Relaxed crystal structures

Li2Nb3N4 (R-3m), relaxed in r2SCAN:
{"group": "R-3m", "cell": {"a": 3.135, "c": 31.527}, "sites": [["Nb", "3a", 0, 0, 0], ["Nb", "6c", 0, 0, 0.4124], ["Li", "6c", 0, 0, 0.1885], ["N", "6c", 0, 0, 0.2936], ["N", "6c", 0, 0, 0.1187]]}

Mg2Hf3N4 (R-3m), relaxed in r2SCAN:
{"group": "R-3m", "cell": {"a": 3.181, "c": 38.882}, "sites": [["Hf", "3a", 0, 0, 0], ["Hf", "6c", 0, 0, 0.4009], ["Mg", "6c", 0, 0, 0.2006], ["N", "6c", 0, 0, 0.299], ["N", "6c", 0, 0, 0.0998]]}

Li3Mo2N4 (R-3m), relaxed in r2SCAN:
{"group": "R-3m", "cell": {"a": 2.933, "c": 32.935}, "sites": [["Li", "3a", 0, 0, 0], ["Li", "6c", 0, 0, 0.1433], ["Mo", "6c", 0, 0, 0.4114], ["N", "6c", 0, 0, 0.2908], ["N", "6c", 0, 0, 0.2156]]}

Li3Nb2N4 (R-3m), relaxed in r2SCAN:
{"group": "R-3m", "cell": {"a": 3.1, "c": 31.659}, "sites": [["Li", "3a", 0, 0, 0], ["Nb", "6c", 0, 0, 0.4114], ["Li", "6c", 0, 0, 0.1886], ["N", "6c", 0, 0, 0.2895], ["N", "6c", 0, 0, 0.1186]]}

Li3Mo2N4 (P-6m2), relaxed in r2SCAN:
{"group": "P-6m2", "cell": {"a": 2.93, "c": 22.002}, "sites": [["Mo", "1e", "2/3", "1/3", 0], ["Mo", "2h", "1/3", "2/3", 0.236], ["Mo", "1d", "1/3", "2/3", 0.5], ["Li", "2g", 0, 0, 0.1176], ["Li", "2g", 0, 0, 0.3323], ["Li", "2i", "2/3", "1/3", 0.4022], ["N", "2h", "1/3", "2/3", 0.0551], ["N", "2i", "2/3", "1/3", 0.1829], ["N", "2i", "2/3", "1/3", 0.2957], ["N", "2g", 0, 0, 0.4418]]}

Li3W2N4 (P-6m2), relaxed in r2SCAN:
{"group": "P-6m2", "cell": {"a": 2.933, "c": 22.058}, "sites": [["W", "1e", "2/3", "1/3", 0], ["W", "2h", "1/3", "2/3", 0.2368], ["W", "1d", "1/3", "2/3", 0.5], ["Li", "2g", 0, 0, 0.1182], ["Li", "2g", 0, 0, 0.3329], ["Li", "2i", "2/3", "1/3", 0.4019], ["N", "2h", "1/3", "2/3", 0.0553], ["N", "2i", "2/3", "1/3", 0.1837], ["N", "2i", "2/3", "1/3", 0.2968], ["N", "2g", 0, 0, 0.4418]]}

Li2Zr3N4 (P63/mmc), relaxed in r2SCAN:
{"group": "P6_3/mmc", "cell": {"a": 3.246, "c": 21.618}, "sites": [["Zr", "2c", "1/3", "2/3", 0.25], ["Zr", "4e", 0, 0, 0.1264], ["Li", "4f", "1/3", "2/3", 0.5295], ["N", "4f", "1/3", "2/3", 0.6842], ["N", "4f", "1/3", "2/3", 0.0696]]}

Li2Zr3N4 (R-3m), relaxed in r2SCAN:
{"group": "R-3m", "cell": {"a": 6.377, "c": 8.261}, "sites": [["Zr", "9e", 0.5, 0, 0], ["Li", "6c", 0, 0, 0.1061], ["N", "9d", 0.5, 0, 0.5], ["N", "3b", 0, 0, 0.5]]}
